Relaxed structures from a DFT study of Rh on Au's site at the top of the slip by 1/6[11-2] on (111) in Au (Fm-3m)

They can include metastable forms and reference structures, such as a clean host or a free molecule. Learned potentials proposed many of the starting structures, and made any amorphous part.

A guest at one site (Au107Rh), relaxed in r2SCAN with the slip held:
108
Lattice="8.7494 -5.0515 0 0 10.1029 0 0.802 0.4631 21.5242" pbc="T T T"
Au 5.829 -1.682 1.147
Au 8.748 -1.684 1.145
Au 1.458 0.842 1.147
Au 4.374 0.842 1.146
Au 7.292 0.843 1.144
Au 2.916 3.366 1.146
Au 5.837 3.37 1.149
Au 8.75 3.368 1.147
Au 1.458 5.889 1.147
Au 4.376 5.894 1.144
Au 7.292 5.893 1.147
Au 2.915 8.418 1.145
Au 8.749 -3.368 3.533
Au 4.364 -0.836 3.538
Au 7.287 -0.841 3.525
Au 2.917 1.684 3.532
Au 5.837 1.685 3.525
Au 8.749 1.681 3.527
Au 1.458 4.197 3.538
Au 4.378 4.212 3.525
Au 7.301 4.215 3.546
Au 2.915 6.732 3.525
Au 5.83 6.737 3.527
Au 1.458 9.261 3.533
Au 7.276 -2.518 5.9
Au 2.898 0.012 5.931
Au 5.823 0.008 5.913
Au 8.747 -0.012 5.911
Au 1.46 2.504 5.931
Au 4.391 2.535 5.9
Au 7.302 2.529 5.917
Au 2.919 5.038 5.913
Au 5.841 5.059 5.917
Au 8.769 5.063 5.938
Au 1.457 7.56 5.9
Au 4.363 7.581 5.911
Au 5.831 -1.683 8.292
Au 8.764 -1.713 8.283
Rh 1.461 0.843 8.277
Au 4.333 0.84 8.298
Au 7.289 0.845 8.293
Au 2.893 3.332 8.298
Au 5.831 3.367 8.297
Au 8.777 3.401 8.299
Au 1.458 5.891 8.292
Au 4.376 5.891 8.293
Au 7.334 5.901 8.299
Au 2.898 8.446 8.283
Au 6.633 -2.9 10.744
Au 2.243 -0.363 10.698
Au 5.176 -0.38 10.744
Au 8.1 -0.384 10.733
Au 0.807 2.124 10.698
Au 3.718 2.147 10.741
Au 6.638 2.146 10.745
Au 2.26 4.673 10.744
Au 5.178 4.676 10.745
Au 8.097 4.675 10.743
Au 0.805 7.194 10.744
Au 3.718 7.206 10.733
Au 5.18 -2.066 13.131
Au 8.104 -2.064 13.12
Au 0.807 0.466 13.123
Au 3.715 0.458 13.125
Au 6.634 0.46 13.131
Au 2.254 2.988 13.125
Au 5.168 2.984 13.128
Au 8.092 2.99 13.132
Au 0.801 5.519 13.131
Au 3.715 5.516 13.131
Au 6.636 5.513 13.132
Au 2.265 8.05 13.12
Au 8.095 -3.747 15.51
Au 3.72 -1.222 15.514
Au 6.637 -1.223 15.512
Au 2.262 1.306 15.512
Au 5.177 1.304 15.515
Au 8.092 1.305 15.514
Au 0.802 3.832 15.514
Au 3.717 3.831 15.515
Au 6.631 3.829 15.511
Au 2.259 6.359 15.512
Au 5.176 6.356 15.514
Au 0.803 8.884 15.51
Au 6.635 -2.905 17.897
Au 2.26 -0.379 17.897
Au 5.177 -0.378 17.9
Au 8.092 -0.379 17.899
Au 0.802 2.147 17.897
Au 3.719 2.147 17.9
Au 6.636 2.147 17.9
Au 2.261 4.672 17.9
Au 5.178 4.673 17.9
Au 8.092 4.672 17.895
Au 0.802 7.199 17.897
Au 3.718 7.198 17.899
Au 5.177 -2.063 20.283
Au 8.093 -2.063 20.284
Au 0.801 0.463 20.283
Au 3.718 0.463 20.285
Au 6.635 0.463 20.286
Au 2.26 2.988 20.285
Au 5.178 2.989 20.286
Au 8.093 2.99 20.284
Au 0.802 5.515 20.283
Au 3.719 5.514 20.286
Au 6.636 5.514 20.284
Au 2.26 8.04 20.284

A guest at one site (Au107Rh), relaxed in r2SCAN with the slip held:
108
Lattice="8.7494 -5.0515 0 0 10.1029 0 0.802 0.4631 21.5242" pbc="T T T"
Au 5.833 -1.689 1.144
Au 8.746 -1.682 1.145
Au 8.753 3.37 1.143
Au 1.454 5.895 1.144
Au 7.295 5.896 1.143
Au 2.917 8.415 1.145
Au 1.469 0.848 1.16
Au 4.375 0.842 1.153
Au 7.28 0.848 1.159
Au 2.917 3.368 1.153
Au 5.833 3.367 1.153
Au 4.375 5.881 1.159
Au 8.758 -3.359 3.532
Au 4.375 -0.861 3.518
Au 7.278 -0.838 3.531
Au 8.74 1.692 3.532
Au 1.442 4.219 3.518
Au 7.309 4.22 3.517
Au 2.913 6.722 3.531
Au 5.836 6.723 3.532
Au 1.47 9.264 3.532
Au 2.936 1.695 3.554
Au 5.814 1.696 3.553
Au 4.376 4.187 3.553
Au 7.291 -2.525 5.904
Au 2.934 0.032 5.904
Au 5.814 0.034 5.902
Au 8.75 -0.001 5.902
Au 1.495 2.525 5.904
Rh 4.371 2.524 5.893
Au 7.255 2.527 5.903
Au 2.936 5.019 5.902
Au 5.815 5.019 5.903
Au 8.749 5.051 5.905
Au 1.459 7.577 5.904
Au 4.375 7.578 5.902
Au 5.835 -1.671 8.28
Au 8.762 -1.693 8.286
Au 1.438 0.83 8.299
Au 7.31 0.83 8.295
Au 4.379 0.869 8.257
Au 2.942 3.358 8.257
Au 5.807 3.353 8.255
Au 8.736 3.358 8.285
Au 1.47 5.889 8.28
Au 4.374 5.916 8.295
Au 7.276 5.887 8.285
Au 2.915 8.435 8.286
Au 6.63 -2.901 10.738
Au 2.26 -0.381 10.748
Au 5.17 -0.369 10.726
Au 8.092 -0.382 10.743
Au 0.8 2.147 10.748
Au 3.72 2.147 10.731
Au 6.637 2.155 10.732
Au 2.265 4.662 10.726
Au 5.185 4.671 10.732
Au 8.095 4.673 10.739
Au 0.802 7.192 10.738
Au 3.715 7.199 10.743
Au 5.176 -2.06 13.131
Au 8.091 -2.062 13.134
Au 0.799 0.461 13.134
Au 3.72 0.465 13.129
Au 6.635 0.464 13.126
Au 2.263 2.989 13.129
Au 5.178 2.989 13.128
Au 8.095 2.987 13.133
Au 0.804 5.512 13.131
Au 3.719 5.514 13.126
Au 6.634 5.517 13.133
Au 2.259 8.038 13.134
Au 8.093 -3.746 15.52
Au 3.719 -1.22 15.515
Au 6.634 -1.22 15.517
Au 2.26 1.305 15.515
Au 5.178 1.305 15.514
Au 8.092 1.305 15.518
Au 0.803 3.83 15.515
Au 3.719 3.832 15.514
Au 6.635 3.831 15.516
Au 2.26 6.355 15.517
Au 5.176 6.356 15.518
Au 0.803 8.882 15.52
Au 6.635 -2.905 17.904
Au 2.261 -0.378 17.903
Au 5.177 -0.379 17.903
Au 8.093 -0.379 17.901
Au 0.803 2.147 17.903
Au 3.718 2.147 17.9
Au 6.634 2.147 17.904
Au 2.26 4.672 17.903
Au 5.177 4.672 17.904
Au 8.093 4.672 17.903
Au 0.802 7.198 17.904
Au 3.718 7.198 17.901
Au 5.176 -2.067 20.289
Au 8.094 -2.062 20.286
Au 0.805 0.465 20.29
Au 3.72 0.464 20.29
Au 6.634 0.463 20.289
Au 2.262 2.989 20.29
Au 5.176 2.988 20.29
Au 8.092 2.989 20.289
Au 0.798 5.516 20.289
Au 3.718 5.514 20.289
Au 6.635 5.513 20.289
Au 2.261 8.041 20.286

A guest at one site (Au107Rh), relaxed in r2SCAN with the slip held:
108
Lattice="8.7494 -5.0515 0 0 10.1029 0 0.802 0.4631 21.5242" pbc="T T T"
Au 8.733 -1.674 1.137
Au 5.85 3.377 1.135
Au 2.917 8.4 1.137
Au 5.82 -1.68 1.15
Au 1.478 0.854 1.174
Au 4.355 0.854 1.174
Au 7.281 0.85 1.15
Au 2.917 3.344 1.174
Au 8.762 3.371 1.15
Au 1.455 5.88 1.15
Au 4.377 5.881 1.15
Au 7.3 5.902 1.15
Au 8.786 -3.368 3.522
Au 4.356 -0.809 3.521
Au 7.291 -0.842 3.521
Rh 2.917 1.684 3.52
Au 5.797 1.685 3.521
Au 8.75 1.683 3.521
Au 1.477 4.177 3.521
Au 4.357 4.178 3.521
Au 7.291 4.21 3.521
Au 2.916 6.735 3.521
Au 5.833 6.736 3.521
Au 1.476 9.293 3.522
Au 7.301 -2.534 5.893
Au 2.916 0.024 5.868
Au 5.849 -0.01 5.906
Au 8.762 -0.004 5.892
Au 1.479 2.513 5.868
Au 4.355 2.514 5.868
Au 7.282 2.516 5.893
Au 5.82 5.048 5.893
Au 8.732 5.041 5.908
Au 2.916 5.07 5.906
Au 1.456 7.59 5.893
Au 4.378 7.591 5.892
Au 5.839 -1.686 8.29
Au 8.762 -1.689 8.272
Au 1.457 0.841 8.279
Au 4.374 0.842 8.28
Au 7.295 0.839 8.287
Au 2.916 3.367 8.28
Au 5.82 3.36 8.271
Au 8.745 3.365 8.291
Au 1.46 5.899 8.29
Au 4.373 5.898 8.287
Au 7.287 5.891 8.291
Au 2.919 8.433 8.272
Au 6.632 -2.905 10.744
Au 2.26 -0.378 10.738
Au 5.179 -0.377 10.742
Au 8.093 -0.383 10.737
Au 0.802 2.146 10.738
Au 3.719 2.147 10.739
Au 6.636 2.149 10.738
Au 2.263 4.673 10.742
Au 5.18 4.672 10.738
Au 8.092 4.672 10.745
Au 0.8 7.196 10.744
Au 3.715 7.201 10.737
Au 5.175 -2.063 13.135
Au 8.094 -2.062 13.132
Au 0.802 0.463 13.133
Au 3.719 0.463 13.133
Au 6.635 0.464 13.136
Au 2.26 2.989 13.133
Au 5.177 2.989 13.133
Au 8.094 2.988 13.138
Au 0.801 5.513 13.135
Au 3.719 5.514 13.136
Au 6.635 5.515 13.138
Au 2.261 8.041 13.132
Au 8.094 -3.746 15.521
Au 3.718 -1.221 15.521
Au 6.635 -1.221 15.519
Au 2.26 1.305 15.519
Au 5.176 1.305 15.522
Au 8.093 1.305 15.522
Au 0.802 3.83 15.521
Au 3.718 3.83 15.522
Au 6.635 3.831 15.521
Au 2.26 6.357 15.519
Au 5.177 6.356 15.522
Au 0.803 8.883 15.521
Au 6.636 -2.904 17.904
Au 2.262 -0.378 17.908
Au 5.176 -0.379 17.907
Au 8.089 -0.377 17.907
Au 0.804 2.148 17.908
Au 3.718 2.146 17.908
Au 6.634 2.147 17.907
Au 2.26 4.672 17.907
Au 5.176 4.671 17.907
Au 8.096 4.674 17.907
Au 0.803 7.199 17.904
Au 3.718 7.194 17.907
Au 5.176 -2.067 20.286
Au 8.09 -2.06 20.287
Au 0.813 0.469 20.302
Au 3.719 0.463 20.297
Au 6.624 0.469 20.302
Au 2.261 2.989 20.297
Au 5.176 2.988 20.296
Au 8.097 2.991 20.286
Au 0.798 5.516 20.286
Au 3.718 5.502 20.302
Au 6.639 5.517 20.286
Au 2.261 8.036 20.287

A guest at one site (Au107Rh), relaxed in r2SCAN with the slip held:
108
Lattice="8.7494 -5.0515 0 0 10.1029 0 0.802 0.4631 21.5242" pbc="T T T"
Au 5.833 -1.684 1.14
Au 8.768 -1.716 1.14
Rh 1.458 0.842 1.14
Au 4.338 0.843 1.14
Au 7.292 0.841 1.14
Au 2.899 3.336 1.14
Au 5.833 3.368 1.14
Au 8.767 3.399 1.14
Au 1.458 5.893 1.14
Au 4.374 5.894 1.14
Au 7.327 5.893 1.14
Au 2.898 8.452 1.14
Au 8.77 -3.38 3.487
Au 4.391 -0.851 3.524
Au 7.304 -0.846 3.511
Au 2.896 1.672 3.487
Au 5.824 1.675 3.511
Au 8.747 1.697 3.511
Au 1.458 4.228 3.524
Au 4.362 4.206 3.511
Au 7.275 4.2 3.526
Au 2.919 6.748 3.511
Au 5.843 6.727 3.511
Au 1.458 9.285 3.487
Au 7.302 -2.532 5.883
Au 2.916 0 5.889
Au 5.836 -0.002 5.898
Au 8.75 0.004 5.899
Au 1.458 2.526 5.889
Au 4.364 2.52 5.883
Au 7.287 2.523 5.9
Au 5.829 5.049 5.9
Au 2.916 5.055 5.898
Au 8.75 5.052 5.89
Au 1.458 7.59 5.883
Au 4.379 7.575 5.899
Au 5.837 -1.685 8.286
Au 8.749 -1.683 8.286
Au 1.459 0.843 8.284
Au 4.373 0.841 8.286
Au 7.291 0.842 8.289
Au 2.915 3.367 8.286
Au 5.829 3.365 8.285
Au 8.749 3.369 8.286
Au 1.459 5.897 8.286
Au 4.375 5.893 8.289
Au 7.292 5.893 8.286
Au 2.917 8.419 8.286
Au 6.636 -2.904 10.743
Au 2.26 -0.379 10.742
Au 5.176 -0.379 10.745
Au 8.094 -0.379 10.745
Au 0.802 2.146 10.742
Au 3.72 2.148 10.745
Au 6.635 2.147 10.744
Au 2.26 4.672 10.745
Au 5.177 4.672 10.744
Au 8.092 4.672 10.744
Au 0.803 7.199 10.743
Au 3.719 7.198 10.745
Au 5.177 -2.063 13.138
Au 8.093 -2.063 13.139
Au 0.801 0.463 13.137
Au 3.718 0.463 13.14
Au 6.635 0.463 13.139
Au 2.26 2.988 13.14
Au 5.177 2.989 13.139
Au 8.094 2.989 13.139
Au 0.802 5.515 13.138
Au 3.718 5.514 13.139
Au 6.636 5.515 13.139
Au 2.26 8.04 13.139
Au 8.095 -3.746 15.526
Au 3.718 -1.221 15.525
Au 6.631 -1.219 15.526
Au 2.259 1.304 15.527
Au 5.175 1.305 15.526
Au 8.094 1.305 15.522
Au 0.801 3.83 15.525
Au 3.718 3.829 15.526
Au 6.638 3.833 15.526
Au 2.26 6.352 15.526
Au 5.178 6.357 15.522
Au 0.803 8.883 15.526
Au 6.632 -2.902 17.906
Au 2.261 -0.378 17.915
Au 5.166 -0.373 17.92
Au 8.089 -0.377 17.904
Au 0.803 2.147 17.915
Au 3.718 2.146 17.914
Au 6.639 2.149 17.904
Au 2.26 4.66 17.92
Au 5.18 4.675 17.904
Au 8.104 4.679 17.921
Au 0.803 7.194 17.906
Au 3.718 7.194 17.904
Au 5.164 -2.059 20.293
Au 8.077 -2.053 20.279
Au 0.822 0.475 20.317
Au 3.698 0.475 20.317
Au 6.625 0.472 20.293
Au 2.261 2.965 20.317
Au 5.193 2.998 20.278
Au 8.106 2.992 20.293
Au 0.799 5.502 20.293
Au 3.721 5.502 20.293
Au 6.644 5.524 20.293
Au 2.261 8.022 20.279

A guest at one site (Au107Rh), relaxed in r2SCAN with the slip held:
108
Lattice="8.7494 -5.0515 0 0 10.1029 0 0.802 0.4631 21.5242" pbc="T T T"
Au 5.846 -1.688 1.129
Au 8.749 -1.665 1.143
Au 1.438 0.83 1.105
Au 4.366 0.833 1.129
Au 7.289 0.855 1.13
Au 2.904 3.364 1.129
Au 5.816 3.358 1.144
Au 8.749 3.391 1.105
Au 1.461 5.906 1.129
Au 4.385 5.885 1.13
Au 7.311 5.881 1.105
Au 2.932 8.41 1.143
Au 8.749 -3.368 3.507
Au 4.378 -0.844 3.516
Au 7.291 -0.837 3.517
Au 2.906 1.678 3.501
Au 5.829 1.681 3.518
Au 8.75 1.696 3.502
Au 1.458 4.214 3.516
Au 4.371 4.208 3.518
Au 7.292 4.21 3.507
Au 2.92 6.733 3.517
Au 5.844 6.729 3.502
Au 1.458 9.261 3.507
Au 7.292 -2.525 5.897
Au 2.915 0 5.896
Au 5.832 -0.001 5.899
Au 8.749 0.005 5.896
Au 1.457 2.525 5.896
Au 4.371 2.524 5.896
Au 7.292 2.527 5.896
Au 2.915 5.051 5.899
Au 5.834 5.051 5.896
Au 8.75 5.052 5.895
Au 1.459 7.578 5.897
Au 4.379 7.575 5.896
Au 5.832 -1.684 8.292
Au 8.75 -1.683 8.291
Au 1.459 0.842 8.291
Au 4.374 0.843 8.292
Au 7.29 0.841 8.29
Au 2.917 3.367 8.292
Au 5.833 3.368 8.289
Au 8.75 3.368 8.29
Au 1.458 5.893 8.292
Au 4.374 5.893 8.29
Au 7.292 5.893 8.29
Au 2.917 8.42 8.291
Au 6.634 -2.905 10.749
Au 2.26 -0.379 10.75
Au 5.178 -0.379 10.75
Au 8.094 -0.378 10.748
Au 0.802 2.146 10.75
Au 6.635 2.148 10.748
Au 2.261 4.673 10.75
Au 5.177 4.672 10.748
Au 8.093 4.672 10.749
Au 0.801 7.198 10.749
Au 3.719 7.199 10.748
Au 3.718 2.147 10.751
Au 5.173 -2.06 13.144
Au 8.092 -2.063 13.143
Au 0.802 0.463 13.145
Au 3.717 0.463 13.144
Au 6.636 0.464 13.141
Au 2.26 2.988 13.144
Au 5.18 2.991 13.144
Au 8.094 2.99 13.144
Au 0.802 5.51 13.144
Au 3.72 5.515 13.141
Au 6.636 5.515 13.144
Au 2.259 8.04 13.143
Au 8.094 -3.747 15.533
Au 3.708 -1.215 15.538
Au 6.631 -1.219 15.523
Au 2.26 1.305 15.532
Au 5.181 1.307 15.522
Au 8.094 1.301 15.524
Au 0.802 3.818 15.538
Au 3.722 3.833 15.522
Au 6.646 3.837 15.539
Au 2.26 6.352 15.523
Au 5.173 6.359 15.524
Au 0.802 8.882 15.533
Au 6.619 -2.895 17.897
Au 2.24 -0.367 17.935
Au 5.167 -0.37 17.91
Au 8.09 -0.392 17.911
Au 0.803 2.123 17.935
Au 3.735 2.157 17.896
Au 6.647 2.15 17.911
Au 2.263 4.66 17.91
Au 5.186 4.682 17.911
Au 8.114 4.684 17.935
Au 0.802 7.18 17.897
Au 3.706 7.202 17.911
Au 5.177 -2.063 20.282
Au 8.112 -2.095 20.282
Rh 0.802 0.463 20.282
Au 3.682 0.464 20.282
Au 6.635 0.462 20.282
Au 2.243 2.957 20.282
Au 5.177 2.989 20.282
Au 8.111 3.021 20.282
Au 0.802 5.515 20.282
Au 3.718 5.515 20.282
Au 6.671 5.514 20.282
Au 2.241 8.073 20.282
